Relaxed surfaces of Fe2Co5 (C2/m)

Miller indices refer to the conventional cell with roughly a = 8.9 Å, b = 2.8 Å, c = 6.4 Å, beta = 98.2°. A slab's termination, or an adsorbate's site, needn't be the most stable one. Unless it was free, the lattice is the bulk crystal's, which may come from another functional.

A (20-3) slab (20 Co and 8 Fe atoms, net moment 58.4 μB), relaxed in RPBE:
28
Lattice="2.8519 0 0 1.4259 14.1328 0 0 0 20.2668" pbc="T T F"
Fe 2.852 4.053 7.002
Fe 1.426 10.099 7.016
Co 1.426 2.028 7.182
Co 1.426 6.078 7.202
Co 2.852 8.089 7.18
Co 2.852 12.099 7.228
Co 1.426 14.13 7.151
Co 1.426 4.032 9.015
Co 2.852 10.085 9.042
Co 2.852 2.008 9.134
Co 1.426 8.043 9.114
Fe 2.852 14.129 9.092
Fe 2.852 6.027 9.157
Co 1.426 12.127 9.177
Co 2.852 4.008 11.09
Fe 1.426 10.108 11.11
Co 1.426 14.126 11.133
Fe 1.426 2.005 11.174
Co 1.426 6.05 11.225
Co 2.852 8.091 11.153
Co 2.852 12.102 11.251
Co 1.426 4.036 13.039
Co 2.852 2.005 13.116
Co 1.426 8.046 13.087
Co 2.852 10.056 13.065
Co 2.852 14.107 13.085
Fe 2.852 6.036 13.251
Fe 1.426 12.081 13.265

A (20-3) slab with O added as an adsorbate (40 Co, 16 Fe and 1 O atoms, net moment 116.2 μB), relaxed in RPBE with the first 28 atoms held:
57
Lattice="5.7037 0 0 1.4259 14.1328 0 0 0 20.2668" pbc="T T F"
Fe 2.852 4.053 5.752
Fe 5.704 4.053 5.752
Fe 1.426 10.099 5.766
Fe 4.278 10.099 5.766
Co 1.426 2.028 5.932
Co 4.278 2.028 5.932
Co 2.852 8.089 5.93
Co 5.704 8.089 5.93
Co 1.426 14.13 5.901
Co 4.278 14.13 5.901
Co 1.426 6.078 5.952
Co 4.278 6.078 5.952
Co 2.852 12.099 5.978
Co 5.704 12.099 5.978
Co 1.426 4.032 7.765
Co 4.278 4.032 7.765
Co 2.852 10.085 7.792
Co 5.704 10.085 7.792
Fe 2.852 14.129 7.842
Fe 5.704 14.129 7.842
Co 2.852 2.008 7.884
Co 5.704 2.008 7.884
Fe 2.852 6.027 7.907
Fe 5.704 6.027 7.907
Co 1.426 8.043 7.864
Co 4.278 8.043 7.864
Co 1.426 12.127 7.927
Co 4.278 12.127 7.927
Co 2.851 4.007 9.832
Co 5.704 4.006 9.833
Fe 1.416 10.111 9.849
Fe 4.287 10.111 9.85
Fe 1.426 1.999 9.921
Fe 4.277 2 9.912
Co 2.852 8.1 9.904
Co 5.704 8.088 9.891
Co 1.442 14.117 9.89
Co 4.262 14.116 9.89
Co 1.427 6.047 9.97
Co 4.277 6.049 9.97
Co 2.851 12.086 9.994
Co 5.704 12.092 10.014
Co 2.86 2.028 11.848
Co 5.695 2.029 11.849
Co 1.429 4.042 11.786
Co 4.276 4.04 11.781
Co 1.407 8.014 11.832
Co 4.297 8.014 11.833
Co 2.852 9.966 11.774
Co 5.702 10.05 11.803
Co 5.704 14.115 11.796
Co 1.427 0.05 11.915
Fe 2.853 6.032 11.999
Fe 5.703 6.019 12.004
Fe 1.413 12.066 12.084
Fe 4.289 12.068 12.083
O 2.851 12.69 13.145

A (20-3) slab with O added as an adsorbate (40 Co, 16 Fe and 1 O atoms, net moment 116.1 μB), relaxed in RPBE with the first 28 atoms held:
57
Lattice="5.7037 0 0 1.4259 14.1328 0 0 0 20.2668" pbc="T T F"
Fe 2.852 4.053 5.752
Fe 5.704 4.053 5.752
Fe 1.426 10.099 5.766
Fe 4.278 10.099 5.766
Co 1.426 2.028 5.932
Co 4.278 2.028 5.932
Co 2.852 8.089 5.93
Co 5.704 8.089 5.93
Co 1.426 14.13 5.901
Co 4.278 14.13 5.901
Co 1.426 6.078 5.952
Co 4.278 6.078 5.952
Co 2.852 12.099 5.978
Co 5.704 12.099 5.978
Co 1.426 4.032 7.765
Co 4.278 4.032 7.765
Co 2.852 10.085 7.792
Co 5.704 10.085 7.792
Fe 2.852 14.129 7.842
Fe 5.704 14.129 7.842
Co 2.852 2.008 7.884
Co 5.704 2.008 7.884
Fe 2.852 6.027 7.907
Fe 5.704 6.027 7.907
Co 1.426 8.043 7.864
Co 4.278 8.043 7.864
Co 1.426 12.127 7.927
Co 4.278 12.127 7.927
Co 2.851 4.01 9.834
Co 5.705 4.01 9.836
Fe 1.426 2.001 9.927
Fe 4.278 2.011 9.916
Co 2.851 8.1 9.892
Co 5.704 8.099 9.881
Fe 1.435 10.121 9.871
Fe 4.268 10.12 9.871
Co 4.288 14.126 9.87
Co 7.12 14.126 9.87
Co 1.426 6.049 9.966
Co 4.277 6.05 9.965
Co 2.852 12.116 10.005
Co 5.703 12.12 10.02
Co 1.426 0.054 11.792
Co 1.427 4.04 11.785
Co 4.276 4.046 11.786
Co 1.416 8.019 11.813
Co 4.286 8.021 11.813
Co 5.703 10.042 11.782
Co 5.705 14.103 11.822
Co 2.867 2.029 11.862
Co 5.689 2.03 11.862
Co 2.85 9.978 11.883
Fe 2.852 6.031 12
Fe 5.703 6.024 11.999
Fe 1.412 12.085 12.095
Fe 4.292 12.088 12.095
O 2.853 11.45 13.139

A (20-3) slab (40 Co and 16 Fe atoms, net moment 116 μB), relaxed in RPBE with the first 28 atoms held:
56
Lattice="5.7037 0 0 1.4259 14.1328 0 0 0 20.2668" pbc="T T F"
Fe 2.852 4.053 5.752
Fe 5.704 4.053 5.752
Fe 1.426 10.099 5.766
Fe 4.278 10.099 5.766
Co 1.426 2.028 5.932
Co 4.278 2.028 5.932
Co 2.852 8.089 5.93
Co 5.704 8.089 5.93
Co 1.426 14.13 5.901
Co 4.278 14.13 5.901
Co 1.426 6.078 5.952
Co 4.278 6.078 5.952
Co 2.852 12.099 5.978
Co 5.704 12.099 5.978
Co 1.426 4.032 7.765
Co 4.278 4.032 7.765
Co 2.852 10.085 7.792
Co 5.704 10.085 7.792
Fe 2.852 14.129 7.842
Fe 5.704 14.129 7.842
Co 2.852 2.008 7.884
Co 5.704 2.008 7.884
Fe 2.852 6.027 7.907
Fe 5.704 6.027 7.907
Co 1.426 8.043 7.864
Co 4.278 8.043 7.864
Co 1.426 12.127 7.927
Co 4.278 12.127 7.927
Co 2.852 4.006 9.838
Co 5.704 4.006 9.839
Fe 1.426 2.004 9.923
Fe 4.278 2.004 9.922
Co 2.852 8.094 9.9
Co 5.704 8.091 9.898
Fe 1.425 10.108 9.858
Fe 4.279 10.108 9.858
Co 1.427 14.126 9.88
Co 4.277 14.126 9.88
Co 1.426 6.05 9.972
Co 4.278 6.05 9.972
Co 2.852 12.1 10.003
Co 5.704 12.102 10.003
Co 1.427 4.035 11.788
Co 4.277 4.035 11.787
Co 1.425 8.04 11.834
Co 4.278 8.04 11.834
Co 2.852 10.051 11.811
Co 5.704 10.054 11.813
Co 2.852 14.104 11.836
Co 5.704 14.103 11.832
Co 2.852 2.004 11.862
Co 5.703 2.004 11.862
Fe 2.852 6.034 12
Fe 5.704 6.031 11.999
Fe 1.425 12.077 12.019
Fe 4.279 12.078 12.019
